Relaxed structures: R-3m Sr2NI(10-14) on F-43m InAs(110)

3 cells of Sr2NI(10-14) on 4 of InAs(110), with [20-2-1] along [1-10]; the film is strained by +1.4% and −4.2% in the plane and +0.9% along its normal. The learned potential PET-MAD placed the film on the substrate, for up to three pairs of terminations. DFT then relaxed up to 6 Å on each side of the interface, with the rest of the substrate held and the rest of the film rigid, and the same atoms of each slab alone.

The interface (44 As, 21 I, 44 In, 21 N and 42 Sr atoms), relaxed in r2SCAN+rVV10:
172
Lattice="8.6093 0 0 0 12.1754 0 0 0 57.6" pbc="T T F"
As 2.158 1.722 7.237
As 6.462 1.722 7.237
As 2.158 7.81 7.237
As 6.462 7.81 7.237
In 0.003 0.433 7.97
In 4.308 0.433 7.97
In 0.003 6.521 7.97
In 4.308 6.521 7.97
In 2.162 3.034 9.549
In 6.467 3.034 9.549
In 2.162 9.122 9.549
In 6.467 9.122 9.549
As 0.009 4.554 9.671
As 4.314 4.554 9.671
As 0.009 10.642 9.671
As 4.314 10.642 9.671
In 0.003 0.021 11.823
In 4.308 0.021 11.823
As 2.156 1.553 11.764
As 6.461 1.553 11.764
In 0.003 6.109 11.823
In 4.308 6.109 11.823
As 2.156 7.641 11.764
As 6.461 7.641 11.764
In 2.152 3.044 13.941
In 6.457 3.044 13.941
As 0 4.566 13.941
As 4.305 4.566 13.941
In 2.152 9.132 13.941
In 6.457 9.132 13.941
As 0 10.653 13.941
As 4.305 10.653 13.941
In 0 0 16.093
In 4.305 0 16.093
As 2.152 1.522 16.093
As 6.457 1.522 16.093
In 0 6.088 16.093
In 4.305 6.088 16.093
As 2.152 7.61 16.093
As 6.457 7.61 16.093
In 2.152 3.044 18.245
In 6.457 3.044 18.245
As 0 4.566 18.245
As 4.305 4.566 18.245
In 2.152 9.132 18.245
In 6.457 9.132 18.245
As 0 10.653 18.245
As 4.305 10.653 18.245
In 0 0 20.398
In 4.305 0 20.398
As 2.152 1.522 20.398
As 6.457 1.522 20.398
In 0 6.088 20.398
In 4.305 6.088 20.398
As 2.152 7.61 20.398
As 6.457 7.61 20.398
In 2.152 3.044 22.55
In 6.457 3.044 22.55
As 0 4.566 22.55
As 4.305 4.566 22.55
In 2.152 9.132 22.55
In 6.457 9.132 22.55
As 0 10.653 22.55
As 4.305 10.653 22.55
As 6.452 1.454 24.644
In 4.296 6.174 24.607
As 2.157 1.463 24.666
In 8.608 6.12 24.67
As 2.14 7.665 24.734
As 6.46 7.665 24.726
In 0.005 12.117 24.734
In 4.3 12.093 24.814
In 6.427 3.01 26.746
As 4.294 4.524 26.656
In 2.182 2.984 26.798
As 0.007 4.502 26.751
In 2.237 9.135 26.95
In 6.365 9.201 26.891
As 0.016 10.598 26.936
As 4.276 10.781 27.172
In 4.258 6.348 28.447
In 0.055 6.38 28.534
In 0.019 0.44 28.631
As 6.375 1.652 28.918
As 2.135 1.833 29.104
As 6.433 7.665 29.077
As 2.2 7.712 29.235
In 4.178 0.227 29.549
I 0.011 4.285 31.428
Sr 5.884 9.92 31.494
N 4.271 12.107 31.715
Sr 5.934 2.338 31.762
Sr 5.863 6.209 31.833
I 8.568 12.14 31.816
I 8.584 8.169 32.127
Sr 2.539 2.256 32.215
Sr 2.603 10.051 32.211
N 4.319 4.183 32.281
Sr 2.637 6.206 32.333
N 4.35 8.186 32.349
Sr 4.186 0.034 34.49
Sr 4.211 4.136 34.723
Sr 4.238 8.211 34.756
N 2.553 2.061 34.895
I 6.888 2.093 34.898
I 6.848 10.256 34.92
N 2.505 6.144 35.029
I 6.888 6.126 34.993
N 2.566 10.27 34.95
Sr 0.894 0.057 35.272
Sr 0.888 4.143 35.292
Sr 0.886 8.192 35.321
Sr 2.554 2.101 37.605
Sr 2.554 6.159 37.605
Sr 2.554 10.218 37.605
N 0.884 0.071 37.953
I 5.184 0.074 37.952
N 0.884 4.13 37.953
I 5.184 4.132 37.952
N 0.884 8.188 37.953
I 5.184 8.191 37.952
Sr 7.819 2.097 38.291
Sr 7.819 6.155 38.291
Sr 7.819 10.214 38.291
Sr 0.847 0.072 40.606
Sr 0.847 4.13 40.606
Sr 0.847 8.188 40.606
I 3.477 2.103 40.953
N 7.787 2.1 40.954
I 3.477 6.162 40.953
N 7.787 6.159 40.954
I 3.477 10.22 40.953
N 7.787 10.217 40.954
Sr 6.112 0.068 41.293
Sr 6.112 4.126 41.293
Sr 6.112 8.185 41.293
Sr 7.75 2.101 43.608
Sr 7.75 6.159 43.608
Sr 7.75 10.218 43.608
I 1.771 0.074 43.954
N 6.081 0.071 43.955
I 1.771 4.132 43.954
N 6.081 4.13 43.955
I 1.771 8.191 43.954
N 6.081 8.188 43.955
Sr 4.406 2.097 44.294
Sr 4.406 6.155 44.294
Sr 4.406 10.214 44.294
Sr 6.059 0.069 46.624
Sr 6.059 4.128 46.624
Sr 6.059 8.186 46.624
N 4.432 2.101 46.916
N 4.432 6.159 46.916
N 4.432 10.218 46.916
I 0.035 2.1 46.995
I 0.035 6.158 46.995
I 0.035 10.217 46.995
Sr 2.712 0.072 47.19
Sr 2.712 4.13 47.19
Sr 2.712 8.189 47.19
Sr 4.353 2.102 49.542
Sr 4.353 6.16 49.542
Sr 4.353 10.219 49.542
N 2.609 0.072 49.647
N 2.609 4.13 49.647
N 2.609 8.189 49.647
Sr 1.114 2.107 50.149
Sr 1.114 6.165 50.149
Sr 1.114 10.223 50.149
I 6.944 0.074 50.39
I 6.944 4.132 50.39
I 6.944 8.191 50.39

The strained slab of R-3m Sr2NI(10-14) alone (21 I, 21 N and 42 Sr atoms), relaxed in r2SCAN+rVV10:
84
Lattice="8.6093 0 0 0 12.1754 0 0 0 32" pbc="T T F"
I 8.578 0.063 6.5
I 8.577 4.121 6.502
I 8.577 8.18 6.506
Sr 5.788 2.092 6.784
Sr 5.788 6.15 6.784
Sr 5.788 10.209 6.784
N 4.298 0.063 7.32
N 4.298 4.121 7.32
N 4.298 8.18 7.32
Sr 2.558 2.092 7.426
Sr 2.558 6.15 7.426
Sr 2.558 10.209 7.426
Sr 4.222 0.063 9.764
Sr 4.222 4.121 9.764
Sr 4.222 8.18 9.764
I 6.901 2.093 9.922
I 6.901 6.151 9.923
I 6.901 10.21 9.923
N 2.496 2.093 10.049
N 2.496 6.151 10.049
N 2.496 10.21 10.049
Sr 0.873 0.063 10.359
Sr 0.873 4.122 10.359
Sr 0.873 8.18 10.359
Sr 2.527 2.093 12.66
Sr 2.527 6.152 12.66
Sr 2.527 10.21 12.66
N 0.858 0.063 13.007
I 5.157 0.066 13.006
N 0.858 4.122 13.007
I 5.157 4.125 13.006
N 0.858 8.18 13.007
I 5.157 8.183 13.006
Sr 7.792 2.089 13.346
Sr 7.792 6.148 13.346
Sr 7.792 10.206 13.346
Sr 0.821 0.064 15.661
Sr 0.821 4.122 15.661
Sr 0.821 8.181 15.661
I 3.451 2.095 16.008
N 7.761 2.093 16.009
I 3.451 6.154 16.008
N 7.761 6.151 16.009
I 3.451 10.212 16.008
N 7.761 10.21 16.009
Sr 6.086 0.06 16.347
Sr 6.086 4.119 16.347
Sr 6.086 8.177 16.347
Sr 7.724 2.093 18.662
Sr 7.724 6.152 18.662
Sr 7.724 10.21 18.662
I 1.744 0.066 19.009
N 6.054 0.063 19.01
I 1.744 4.125 19.009
N 6.054 4.122 19.01
I 1.744 8.183 19.009
N 6.054 8.18 19.01
Sr 4.38 2.089 19.348
Sr 4.38 6.148 19.348
Sr 4.38 10.206 19.348
Sr 6.032 0.062 21.678
Sr 6.032 4.12 21.678
Sr 6.032 8.179 21.678
I 0.009 2.092 22.049
N 4.406 2.093 21.97
I 0.009 6.151 22.049
N 4.406 6.152 21.97
I 0.009 10.209 22.049
N 4.406 10.21 21.97
Sr 2.685 0.064 22.245
Sr 2.685 4.123 22.245
Sr 2.685 8.181 22.245
Sr 4.326 2.094 24.597
Sr 4.326 6.152 24.597
Sr 4.326 10.211 24.597
N 2.582 0.064 24.702
N 2.582 4.123 24.702
N 2.582 8.181 24.702
Sr 1.087 2.099 25.203
Sr 1.087 6.157 25.203
Sr 1.087 10.216 25.203
I 6.918 0.066 25.444
I 6.918 4.125 25.444
I 6.918 8.183 25.444
